Relaxed structures from a DFT study of Ru on Al's site in Al2O3 (R-3c)

They can include metastable forms and reference structures, such as a clean host or a free molecule. Learned potentials proposed many of the starting structures, and made any amorphous part.

A periodic cell (Al75O114Ru, charge +2, net moment 3 μB), relaxed in HSE06:
190
Lattice="4.7596 10.9917 -4.3321 7.1393 -9.6178 -4.3321 -11.8989 -1.374 -4.3321" pbc="T T T"
Al 0.004 0.002 -11.096
Al 0.013 -2.761 -10.604
Al -2.375 1.392 -10.604
Al 2.381 1.376 -10.59
O -3.116 -2.867 -9.755
O -0.72 -1.265 -9.755
O -3.305 0.01 -9.755
O -0.921 4.124 -9.752
O -3.106 5.387 -9.752
O -3.117 -5.383 -9.749
O -0.929 -4.117 -9.739
O 1.651 -2.864 -9.747
O 4.032 -1.265 -9.745
O 1.46 -0.007 -9.749
O 6.217 -0.002 -9.749
O -0.73 1.254 -9.739
O 4.028 1.26 -9.744
O -3.106 2.862 -9.747
O 1.65 2.859 -9.746
Al -2.38 -1.374 -9.064
Al -4.776 -5.5 -8.91
Al 0.005 -5.501 -8.911
Al 2.391 -1.386 -8.91
Al 7.137 -1.376 -8.911
Al 4.76 2.745 -8.904
Al -4.756 2.764 -8.91
Al 0.001 2.755 -8.911
Al -2.395 6.869 -8.903
Al -2.396 -4.17 -8.457
Al -4.794 0.038 -8.457
Al 0.05 0.01 -8.457
Al -4.759 -8.24 -8.421
Al 2.393 -4.132 -8.437
Al 4.755 -0.001 -8.421
Al 9.519 0 -8.43
Al -2.379 4.139 -8.437
Al 2.382 4.104 -8.42
Al -4.76 8.244 -8.424
O -3.839 -9.615 -7.581
O -6.409 -8.354 -7.581
O -1.656 -8.355 -7.579
O 0.727 -6.763 -7.58
O -4.03 -6.749 -7.58
O -6.214 -5.486 -7.581
O -1.456 -5.492 -7.578
O 3.307 -5.503 -7.588
O 0.745 -4.255 -7.59
O -4.024 -4.217 -7.572
O 5.487 -4.23 -7.585
O -6.438 -2.64 -7.59
O -1.61 -2.642 -7.602
O 3.097 -2.638 -7.581
O 7.866 -2.634 -7.586
O -3.864 -1.407 -7.602
O 0.904 -1.376 -7.572
O 5.679 -1.373 -7.581
O 10.44 -1.372 -7.581
O -6.409 -0.115 -7.578
O -1.667 -0.073 -7.602
O 3.099 -0.115 -7.58
O 7.869 -0.112 -7.581
O -4.021 1.471 -7.572
O 0.724 1.485 -7.578
O 5.486 1.483 -7.581
O 10.246 1.484 -7.581
O -6.21 2.742 -7.58
O 3.303 2.743 -7.579
O 8.064 2.748 -7.586
O -1.448 2.773 -7.59
O -4.024 4.002 -7.581
O 0.733 4.011 -7.58
O 5.489 4.005 -7.58
O -6.411 5.605 -7.581
O -1.648 5.616 -7.588
O 3.114 5.601 -7.577
O -3.84 6.867 -7.585
O 0.931 6.876 -7.59
O -6.412 8.129 -7.586
O -1.669 8.135 -7.576
O -4.037 9.731 -7.58
Al 9.518 -2.753 -6.764
Al 7.134 1.377 -6.764
Al -7.138 -6.865 -6.747
Al -2.38 -6.873 -6.737
Al 2.379 -6.87 -6.739
Al -4.852 -2.796 -6.746
Al 0.087 -2.803 -6.746
Al 4.754 -2.749 -6.747
Al -7.143 1.375 -6.737
Al 2.382 1.376 -6.737
Al -2.376 1.478 -6.746
Al -4.756 5.492 -6.747
Al -0.001 5.496 -6.739
Al 4.765 5.482 -6.728
Al -2.395 9.619 -6.728
Al -4.752 -5.511 -6.256
Al 0.002 -5.517 -6.257
Al 4.758 -5.493 -6.256
Al -7.159 -1.365 -6.257
Ru -2.38 -1.374 -6.323
Al 2.389 -1.359 -6.256
Al 7.121 -1.379 -6.272
Al -9.519 2.746 -6.258
Al -4.777 2.749 -6.256
Al 4.757 2.748 -6.258
Al 0.017 2.761 -6.257
Al -2.382 6.867 -6.256
Al 7.142 6.87 -6.256
Al 2.376 -9.618 -6.236
Al 2.381 6.867 -6.236
O 4.032 -9.731 -5.423
O 1.651 -8.132 -5.416
O 6.409 -8.131 -5.417
O -0.925 -6.871 -5.412
O 3.835 -6.872 -5.423
O -3.102 -5.605 -5.412
O 1.649 -5.607 -5.417
O 6.407 -5.608 -5.413
O -5.477 -4.006 -5.41
O -0.72 -3.992 -5.424
O 4.026 -4.009 -5.42
O -3.273 -2.766 -5.417
O -8.061 -2.747 -5.417
O 1.448 -2.739 -5.41
O 6.213 -2.746 -5.415
O -10.248 -1.486 -5.416
O -5.478 -1.503 -5.424
O -0.728 -1.451 -5.417
O 4.028 -1.485 -5.419
O -7.869 0.114 -5.412
O -3.14 0.096 -5.417
O 1.645 0.116 -5.412
O 6.417 0.115 -5.407
O -10.443 1.377 -5.412
O -5.684 1.367 -5.412
O -0.943 1.373 -5.424
O 3.838 1.374 -5.414
O -7.869 2.637 -5.414
O -3.112 2.624 -5.41
O 1.653 2.635 -5.412
O 6.415 2.643 -5.417
O -5.488 4.232 -5.419
O -0.729 4.232 -5.417
O 4.034 4.233 -5.412
O -3.302 5.492 -5.42
O 1.457 5.496 -5.416
O 6.218 5.499 -5.413
O -0.727 6.758 -5.423
O 4.032 6.759 -5.417
O 1.651 8.358 -5.423
O 6.409 8.358 -5.423
O 3.834 9.617 -5.423
Al 4.758 -8.241 -4.579
Al 2.387 -4.134 -4.571
Al -9.523 0 -4.572
Al 4.752 -0.002 -4.578
Al -2.374 4.135 -4.571
Al 2.381 4.124 -4.572
Al 4.762 8.243 -4.579
Al -2.343 -4.175 -4.53
Al -4.824 -0.005 -4.53
Al 0.027 0.058 -4.53
Al 2.379 -6.87 -4.091
Al 4.743 -2.755 -4.105
Al -7.156 1.381 -4.087
Al 2.393 1.385 -4.087
Al 0 5.496 -4.091
Al 4.762 5.493 -4.088
Al -4.8 -2.759 -4.046
Al 0.029 -2.777 -4.046
Al -2.369 1.414 -4.046
O 3.111 -5.385 -3.252
O -1.643 -2.856 -3.267
O 3.099 -2.861 -3.256
O -4.032 -1.271 -3.267
O 0.719 -1.257 -3.258
O -1.465 0.005 -3.267
O -4.031 1.251 -3.258
O 0.928 -4.138 -3.244
O -6.226 -0.002 -3.245
O 3.298 0.004 -3.248
O 0.73 1.271 -3.245
O -1.641 2.873 -3.244
O 3.111 2.863 -3.246
O 0.925 4.126 -3.248
O 3.111 5.384 -3.249
Al -2.38 -1.374 -2.406
Al 2.379 -1.374 -2.407
Al 0.008 2.76 -2.395
Al 0.001 0.003 -1.904

A periodic cell (Al75O114Ru, charge -5), relaxed in HSE06:
190
Lattice="4.7596 10.9917 -4.3321 7.1393 -9.6178 -4.3321 -11.8989 -1.374 -4.3321" pbc="T T T"
Al -0.03 0.009 -10.97
Al -2.376 1.381 -10.625
Al 2.384 1.361 -10.625
Al 0.097 -2.65 -10.234
O -0.996 -1.255 -10.07
O 1.918 -2.959 -9.97
O 1.538 -0.045 -9.955
O -0.76 1.352 -9.886
O 4.061 -1.263 -9.754
O -3.35 0.026 -9.756
O 4.052 1.271 -9.766
O -3.116 2.864 -9.767
O -3.105 5.375 -9.765
O -3.113 -5.377 -9.733
O -0.915 -4.145 -9.743
O -3.126 -2.866 -9.736
O 6.233 -0.003 -9.744
O 1.662 2.855 -9.747
O -0.918 4.113 -9.748
Al 2.341 -1.407 -8.976
Al -4.77 -5.495 -8.9
Al 0.014 -5.517 -8.879
Al 7.163 -1.381 -8.894
Al -2.312 -1.303 -8.905
Al -0.006 2.619 -8.906
Al -4.753 2.744 -8.914
Al 4.761 2.753 -8.902
Al -2.39 6.868 -8.915
Al 2.391 -4.129 -8.478
O 0.495 -2.268 -8.494
Al -2.341 4.108 -8.451
Al -4.771 -8.26 -8.421
Al -2.406 -4.114 -8.424
Al -4.767 -0.015 -8.422
Al 4.834 0.015 -8.427
Al 9.552 0.015 -8.41
Al 2.36 4.11 -8.414
Al -4.787 8.243 -8.424
Ru 0.564 -0.41 -7.82
O -3.828 -9.607 -7.616
O -1.649 -8.355 -7.576
O -6.443 -8.303 -7.636
O -4.047 -6.762 -7.57
O 0.719 -6.823 -7.574
O -6.234 -5.492 -7.59
O -1.478 -5.513 -7.582
O 3.311 -5.509 -7.596
O -4.063 -4.259 -7.576
O 5.496 -4.233 -7.573
O 3.132 -2.66 -7.626
O -6.435 -2.648 -7.583
O 7.877 -2.643 -7.574
O -3.96 -1.411 -7.569
O 5.727 -1.396 -7.592
O -6.411 -0.106 -7.567
O 7.877 -0.11 -7.572
O -4.067 1.499 -7.581
O 5.555 1.536 -7.61
O 10.223 1.551 -7.649
O -6.221 2.746 -7.585
O -1.456 2.747 -7.596
O 3.337 2.771 -7.575
O 8.049 2.779 -7.585
O -4.006 3.987 -7.616
O 5.492 4.036 -7.585
O 0.732 4.073 -7.571
O -6.392 5.551 -7.625
O -1.634 5.599 -7.594
O 3.1 5.595 -7.58
O -3.783 6.853 -7.644
O 0.912 6.868 -7.581
O -6.407 8.107 -7.571
O -1.637 8.123 -7.575
O -3.983 9.731 -7.639
O 0.771 -4.393 -7.543
O -1.783 -2.667 -7.537
O -1.898 -0.131 -7.546
O 0.823 1.669 -7.511
O 3.428 -0.009 -7.416
Al -0.004 -2.679 -6.859
Al -7.149 -6.867 -6.752
Al 2.375 -6.873 -6.753
Al -2.391 1.374 -6.764
Al -4.744 5.459 -6.85
Al -2.386 -6.878 -6.73
Al -4.805 -2.775 -6.737
Al 4.746 -2.734 -6.748
Al 9.559 -2.706 -6.743
Al 2.442 1.345 -6.729
Al -7.139 1.378 -6.736
Al 7.157 1.39 -6.736
Al 0.005 5.511 -6.734
Al 4.754 5.515 -6.744
Al -2.384 9.602 -6.738
Al 2.368 -1.281 -6.37
Al 2.384 -9.614 -6.257
Al -4.766 -5.518 -6.251
Al 4.754 -5.493 -6.274
Al -7.158 -1.373 -6.263
Al -2.48 -1.385 -6.28
Al -4.756 2.726 -6.258
Al 0.055 2.786 -6.26
Al 4.772 2.768 -6.256
Al -2.385 6.847 -6.259
Al 7.127 6.878 -6.268
Al -0.004 -5.485 -6.246
Al 7.15 -1.37 -6.249
Al -9.517 2.768 -6.241
Al 2.391 6.882 -6.25
Al 0.075 -0.153 -5.618
O -0.921 1.378 -5.454
O 3.983 -9.732 -5.383
O 1.648 -8.126 -5.421
O 6.411 -8.098 -5.418
O -0.924 -6.869 -5.413
O 3.832 -6.869 -5.437
O -3.114 -5.609 -5.416
O 1.654 -5.622 -5.406
O 6.403 -5.584 -5.424
O -5.513 -4.03 -5.422
O -0.745 -4.031 -5.412
O 4.017 -4.016 -5.425
O -8.055 -2.757 -5.429
O -3.368 -2.774 -5.4
O 1.435 -2.746 -5.433
O 6.213 -2.749 -5.415
O -10.248 -1.498 -5.417
O -5.525 -1.493 -5.392
O 4.029 -1.507 -5.409
O -7.878 0.124 -5.414
O -3.154 0.11 -5.376
O 6.382 0.115 -5.429
O -10.429 1.427 -5.37
O -5.692 1.362 -5.415
O 3.889 1.461 -5.354
O -7.863 2.638 -5.405
O -3.102 2.617 -5.43
O 1.667 2.693 -5.356
O 6.407 2.653 -5.415
O -5.477 4.19 -5.424
O -0.705 4.234 -5.404
O 4.037 4.25 -5.409
O -3.217 5.423 -5.442
O 1.467 5.517 -5.396
O 6.231 5.481 -5.437
O 4.043 6.746 -5.431
O -0.722 6.755 -5.415
O 6.424 8.33 -5.385
O 1.622 8.355 -5.438
O 3.829 9.617 -5.408
O -0.954 -1.556 -5.255
O 1.812 0.191 -5.254
Al 4.772 -8.245 -4.601
Al -2.373 -4.116 -4.57
Al 2.347 -4.096 -4.59
Al -9.554 -0.013 -4.59
Al -4.768 -0.003 -4.553
Al 4.72 0.018 -4.587
Al -2.36 4.081 -4.578
Al 2.39 4.141 -4.548
Al 4.748 8.248 -4.481
Al 2.381 -6.857 -4.101
Al -4.763 -2.75 -4.087
Al -0.019 -2.686 -4.091
Al 4.737 -2.742 -4.107
Al -2.319 1.298 -4.083
Al -7.154 1.352 -4.091
Al 0.005 5.501 -4.079
Al 4.761 5.501 -4.103
Al 2.322 1.403 -4.013
O 3.242 8.183 -3.363
O 3.103 -5.374 -3.261
O 0.915 -4.121 -3.259
O -1.644 2.86 -3.265
O -1.674 -2.894 -3.216
O 3.105 -2.865 -3.249
O -4.049 -1.27 -3.237
O 0.752 -1.33 -3.183
O -6.22 -0.012 -3.246
O 3.324 0.015 -3.211
O -4.04 1.263 -3.247
O 3.115 2.89 -3.211
O 0.923 4.154 -3.22
O 3.114 5.387 -3.239
O -1.551 0.019 -3.126
O 0.776 1.35 -3.121
Al -2.378 -1.374 -2.38
Al 2.358 -1.374 -2.398
Al 0.003 2.757 -2.381
Al -0.008 -0.002 -2.101

A periodic cell (Al75O114Ru, charge -3, net moment 2 μB), relaxed in HSE06:
190
Lattice="4.7596 10.9917 -4.3321 7.1393 -9.6178 -4.3321 -11.8989 -1.374 -4.3321" pbc="T T T"
Al 0 0 -12.246
Al -0.026 -2.671 -10.559
Al 2.326 1.313 -10.559
Al -2.3 1.358 -10.559
O -3.095 -5.373 -9.738
O -0.919 -4.126 -9.735
O -3.129 -2.865 -9.727
O 1.654 -2.871 -9.75
O -0.769 -1.332 -9.658
O 4.046 -1.277 -9.727
O -3.314 0.003 -9.75
O 1.538 0 -9.658
O 6.201 0.006 -9.738
O -0.769 1.332 -9.658
O 4.033 1.267 -9.735
O -3.114 2.859 -9.735
O 1.659 2.868 -9.75
O -0.917 4.142 -9.727
O -3.105 5.367 -9.738
Al -0.001 -5.491 -8.912
Al -4.751 -5.426 -8.897
Al -2.375 -1.374 -8.89
Al 2.378 -1.37 -8.89
Al 7.075 -1.402 -8.897
Al -4.755 2.746 -8.912
Al -0.003 2.745 -8.89
Al 4.756 2.745 -8.912
Al -2.323 6.828 -8.897
Al 0 0 -8.615
Al -4.805 -8.131 -8.452
Al 9.445 -0.096 -8.452
Al -4.639 8.227 -8.452
Al -2.365 -4.118 -8.414
Al 2.376 -4.116 -8.426
Al -4.753 0 -8.426
Al 4.748 0.011 -8.414
Al -2.383 4.107 -8.414
Al 2.377 4.116 -8.426
O -3.803 -9.521 -7.594
O -1.625 -8.345 -7.593
O 0.733 -6.752 -7.585
O -4.023 -6.724 -7.571
O -6.219 -5.472 -7.552
O -1.457 -5.505 -7.578
O 3.292 -5.484 -7.581
O -4.025 -4.221 -7.576
O 0.72 -4.237 -7.593
O 5.478 -4.22 -7.584
O -6.393 -2.634 -7.584
O 3.116 -2.642 -7.587
O 7.849 -2.65 -7.552
O -3.846 -1.378 -7.587
O 0.936 -1.376 -7.588
O 5.668 -1.375 -7.576
O -6.396 -0.109 -7.581
O -1.66 -0.123 -7.588
O 7.835 -0.122 -7.571
O -4.029 1.496 -7.593
O 0.724 1.499 -7.588
O 5.496 1.491 -7.578
O 10.147 1.467 -7.594
O -6.214 2.742 -7.585
O 3.31 2.742 -7.593
O 8.04 2.765 -7.593
O -4.039 4.015 -7.578
O 0.73 4.02 -7.587
O 5.481 4.011 -7.585
O -6.415 5.58 -7.593
O -1.643 5.596 -7.576
O 3.104 5.593 -7.581
O -3.812 6.846 -7.571
O 0.916 6.854 -7.584
O -6.344 8.054 -7.594
O -1.629 8.122 -7.552
O -6.42 -8.33 -7.522
O -1.672 -2.663 -7.546
O 10.424 -1.395 -7.522
O 3.142 -0.117 -7.546
O -1.47 2.779 -7.546
O -4.003 9.725 -7.522
Al 0.002 -2.722 -6.76
Al -2.359 1.359 -6.76
Al 2.356 1.363 -6.76
Al -7.142 -6.868 -6.713
Al -2.37 -6.891 -6.736
Al 2.38 -6.861 -6.739
Al 9.519 -2.752 -6.713
Al -4.75 -2.738 -6.727
Al 4.746 -2.745 -6.727
Al -7.132 1.369 -6.739
Al 7.153 1.392 -6.736
Al -4.782 5.498 -6.736
Al 0.004 5.483 -6.727
Al 4.752 5.492 -6.739
Al -2.376 9.619 -6.713
Al 2.379 -9.625 -6.272
Al -4.748 -5.499 -6.251
Al -0.006 -5.488 -6.265
Al -2.36 -1.36 -6.256
Al 2.357 -1.364 -6.256
Al 7.137 -1.362 -6.251
Al -4.75 2.749 -6.265
Al 0.003 2.724 -6.256
Al 4.756 2.739 -6.265
Al -9.525 2.753 -6.272
Al -2.388 6.862 -6.251
Al 7.147 6.873 -6.272
Al 4.785 -5.493 -6.247
Al -7.15 -1.397 -6.247
Al 2.365 6.89 -6.247
O 1.469 -2.792 -5.471
O -3.153 0.124 -5.471
O 1.684 2.668 -5.471
O 4.004 -9.741 -5.432
O 1.641 -8.133 -5.425
O 6.234 -7.772 -5.377
O -0.916 -6.87 -5.42
O 3.79 -6.839 -5.415
O -3.098 -5.606 -5.416
O 1.634 -5.604 -5.415
O 6.419 -5.454 -5.41
O -5.449 -4.019 -5.402
O -0.733 -4.025 -5.417
O 4.032 -4.007 -5.412
O -7.932 -2.832 -5.41
O -3.301 -2.739 -5.408
O 6.205 -2.709 -5.402
O -9.847 -1.513 -5.377
O -5.486 -1.488 -5.412
O -0.721 -1.501 -5.437
O 4.022 -1.489 -5.408
O -7.818 0.137 -5.415
O 1.66 0.126 -5.437
O 6.404 0.12 -5.416
O -10.438 1.403 -5.432
O -5.67 1.387 -5.415
O -0.939 1.375 -5.437
O 3.853 1.378 -5.417
O -7.864 2.645 -5.425
O -3.119 2.648 -5.417
O 6.407 2.642 -5.42
O -5.491 4.228 -5.42
O -0.721 4.228 -5.408
O 4.036 4.217 -5.415
O -3.306 5.486 -5.416
O 1.454 5.496 -5.412
O 6.223 5.488 -5.425
O -0.756 6.728 -5.402
O 4.028 6.702 -5.415
O 1.514 8.285 -5.41
O 6.434 8.338 -5.432
O 3.614 9.284 -5.377
Al 4.702 -8.236 -4.584
Al -2.38 -4.123 -4.568
Al 2.379 -4.116 -4.581
Al -9.483 0.046 -4.584
Al -4.754 -0.002 -4.581
Al 4.76 0 -4.568
Al -2.38 4.122 -4.568
Al 2.376 4.118 -4.581
Al 4.781 8.19 -4.584
Al 0 0 -4.461
Al 2.366 -6.857 -4.094
Al -0.002 -2.763 -4.129
Al -4.749 -2.745 -4.078
Al 4.751 -2.74 -4.078
Al -7.121 1.38 -4.094
Al -2.391 1.383 -4.129
Al 2.393 1.38 -4.129
Al -0.003 5.485 -4.078
Al 4.756 5.477 -4.094
O 0.808 -1.349 -3.407
O -1.572 -0.025 -3.407
O 0.764 1.374 -3.407
O 0.918 -4.14 -3.26
O -1.666 -2.885 -3.268
O 3.112 -2.864 -3.251
O -4.036 -1.262 -3.251
O 3.332 -0.001 -3.268
O -4.044 1.275 -3.26
O -1.665 2.886 -3.268
O 3.126 2.865 -3.26
O 0.925 4.127 -3.251
O 3.108 -5.379 -3.248
O -6.212 -0.002 -3.248
O 3.104 5.381 -3.248
Al -2.328 -1.336 -2.439
Al 2.321 -1.348 -2.439
Al 0.006 2.684 -2.439
Ru 0 0 -1.539

A periodic cell (Al75O114Ru, charge -2, net moment 1 μB), relaxed in HSE06:
190
Lattice="4.7596 10.9917 -4.3321 7.1393 -9.6178 -4.3321 -11.8989 -1.374 -4.3321" pbc="T T T"
Al -0.002 0.002 -11.102
Al -0.005 -2.746 -10.594
Al -2.367 1.366 -10.59
Al 2.387 1.374 -10.6
O -0.664 1.317 -9.864
O -3.115 -5.39 -9.754
O -0.913 -4.155 -9.798
O -3.098 -2.86 -9.777
O -0.708 -1.251 -9.804
O -3.326 0.002 -9.806
O 1.485 -0.004 -9.764
O 1.664 2.85 -9.752
O 1.648 -2.86 -9.749
O 4.031 -1.26 -9.745
O 6.215 0.002 -9.748
O 4.033 1.264 -9.749
O -3.104 2.85 -9.748
O -0.927 4.125 -9.749
O -3.132 5.36 -9.737
Al -4.76 -5.495 -8.893
Al 0 -5.491 -8.907
Al 2.386 -1.38 -8.897
Al 7.138 -1.375 -8.904
Al -2.361 -1.341 -8.85
Al -4.756 2.749 -8.895
Al -0.001 2.75 -8.918
Al 4.758 2.752 -8.907
Al -2.417 6.848 -8.9
Al -4.78 0.018 -8.457
Al 0.049 0.02 -8.484
Al -4.759 -8.244 -8.425
Al -2.384 -4.132 -8.45
Al 2.37 -4.118 -8.411
Al 4.763 0.002 -8.423
Al 9.518 -0.001 -8.448
Al -2.377 4.106 -8.409
Al 2.375 4.116 -8.428
Al -4.761 8.248 -8.425
O -1.6 0.116 -7.897
O -1.558 -2.719 -7.73
O -3.959 -1.384 -7.723
O -3.818 -9.622 -7.609
O -1.646 -8.356 -7.584
O -6.417 -8.349 -7.601
O -4.032 -6.766 -7.583
O 0.727 -6.754 -7.58
O -6.221 -5.507 -7.59
O -1.461 -5.51 -7.593
O 3.301 -5.479 -7.563
O -4.035 -4.246 -7.588
O 0.731 -4.234 -7.576
O 5.492 -4.23 -7.575
O -6.411 -2.634 -7.576
O 3.118 -2.633 -7.585
O 7.868 -2.638 -7.585
O 0.937 -1.362 -7.59
O 5.682 -1.375 -7.586
O 10.444 -1.376 -7.604
O -6.427 -0.099 -7.595
O 3.12 -0.109 -7.58
O 7.865 -0.114 -7.603
O -4.043 1.492 -7.585
O 0.758 1.497 -7.604
O 5.489 1.495 -7.592
O 10.247 1.488 -7.612
O 3.307 2.749 -7.583
O -6.223 2.752 -7.58
O -1.449 2.758 -7.577
O 8.059 2.753 -7.597
O -4.038 4.013 -7.584
O 0.73 4.006 -7.579
O 5.486 4.015 -7.578
O -6.408 5.607 -7.589
O -1.671 5.593 -7.556
O 3.107 5.596 -7.579
O -3.848 6.868 -7.578
O -6.405 8.132 -7.6
O -1.665 8.121 -7.565
O -4.022 9.729 -7.581
O 0.9 6.83 -7.5
Al -2.365 1.27 -6.751
Al 7.147 1.373 -6.755
Al -7.136 -6.874 -6.733
Al -2.383 -6.87 -6.737
Al 2.373 -6.857 -6.727
Al -4.692 -2.712 -6.715
Al -0.05 -2.707 -6.723
Al 4.763 -2.742 -6.73
Al 9.521 -2.739 -6.746
Al -7.137 1.376 -6.736
Al 2.384 1.373 -6.738
Al -4.765 5.49 -6.731
Al -0.013 5.473 -6.718
Al 4.754 5.498 -6.737
Al -2.375 9.617 -6.737
Al 2.383 -9.608 -6.264
Al -0.001 -5.48 -6.265
Al 4.764 -5.495 -6.255
Al -7.126 -1.384 -6.265
Ru -2.367 -1.355 -6.304
Al 7.149 -1.363 -6.251
Al -0.013 2.738 -6.274
Al -9.52 2.75 -6.26
Al 4.761 2.751 -6.261
Al -2.381 6.87 -6.252
Al 2.362 6.864 -6.258
Al 7.134 6.863 -6.257
Al -4.768 -5.47 -6.24
Al 2.37 -1.384 -6.248
Al -4.733 2.736 -6.244
O 6.374 0.125 -5.466
O 4.032 -9.729 -5.424
O 1.644 -8.13 -5.403
O 6.415 -8.131 -5.421
O -0.914 -6.87 -5.418
O 3.839 -6.86 -5.409
O -3.108 -5.65 -5.408
O 1.652 -5.613 -5.408
O 6.417 -5.607 -5.417
O -5.598 -4.066 -5.413
O -0.726 -4.019 -5.412
O 4.05 -4.012 -5.408
O 1.522 -2.786 -5.414
O -8.075 -2.746 -5.408
O 6.222 -2.743 -5.415
O -10.244 -1.481 -5.407
O -5.504 -1.49 -5.411
O 4.033 -1.487 -5.414
O -7.869 0.108 -5.42
O 1.676 0.126 -5.41
O -10.437 1.375 -5.42
O -5.703 1.383 -5.408
O -0.912 1.378 -5.425
O 3.842 1.381 -5.417
O -7.875 2.636 -5.416
O 1.649 2.638 -5.419
O -3.105 2.711 -5.404
O 6.403 2.651 -5.423
O -5.487 4.233 -5.414
O -0.722 4.235 -5.405
O 4.028 4.231 -5.416
O -3.31 5.513 -5.405
O 1.46 5.485 -5.392
O 6.212 5.49 -5.414
O -0.741 6.753 -5.394
O 4.027 6.752 -5.418
O 6.415 8.346 -5.408
O 1.648 8.356 -5.417
O 3.836 9.613 -5.424
O -3.492 -3.011 -5.321
O -0.514 -1.508 -5.33
O -3.192 0.305 -5.327
Al 4.758 -8.242 -4.579
Al -2.378 -4.137 -4.574
Al 2.4 -4.13 -4.571
Al -9.514 0.002 -4.579
Al -4.766 -0.016 -4.574
Al 0.001 0.012 -4.577
Al 4.763 -0.002 -4.574
Al -2.38 4.142 -4.57
Al 2.378 4.115 -4.571
Al 4.759 8.242 -4.58
Al 2.377 -6.871 -4.091
Al -4.777 -2.809 -4.077
Al 0.027 -2.736 -4.084
Al 4.772 -2.741 -4.077
Al -7.135 1.379 -4.095
Al -2.411 1.4 -4.093
Al 2.385 1.371 -4.096
Al 0.005 5.495 -4.084
Al 4.758 5.494 -4.09
O 0.736 1.267 -3.25
O 3.107 2.86 -3.251
O 3.104 5.379 -3.256
O 3.109 -5.389 -3.247
O 0.928 -4.126 -3.24
O -1.653 -2.875 -3.247
O 3.123 -2.867 -3.233
O -4.048 -1.27 -3.247
O 0.76 -1.262 -3.196
O -6.225 0.002 -3.246
O -1.45 0.011 -3.249
O 3.305 -0.001 -3.248
O -4.049 1.287 -3.194
O -1.65 2.868 -3.241
O 0.921 4.117 -3.244
Al -2.384 -1.376 -2.45
Al 2.393 -1.376 -2.395
Al 0 2.743 -2.406
Al 0.005 -0.01 -1.933
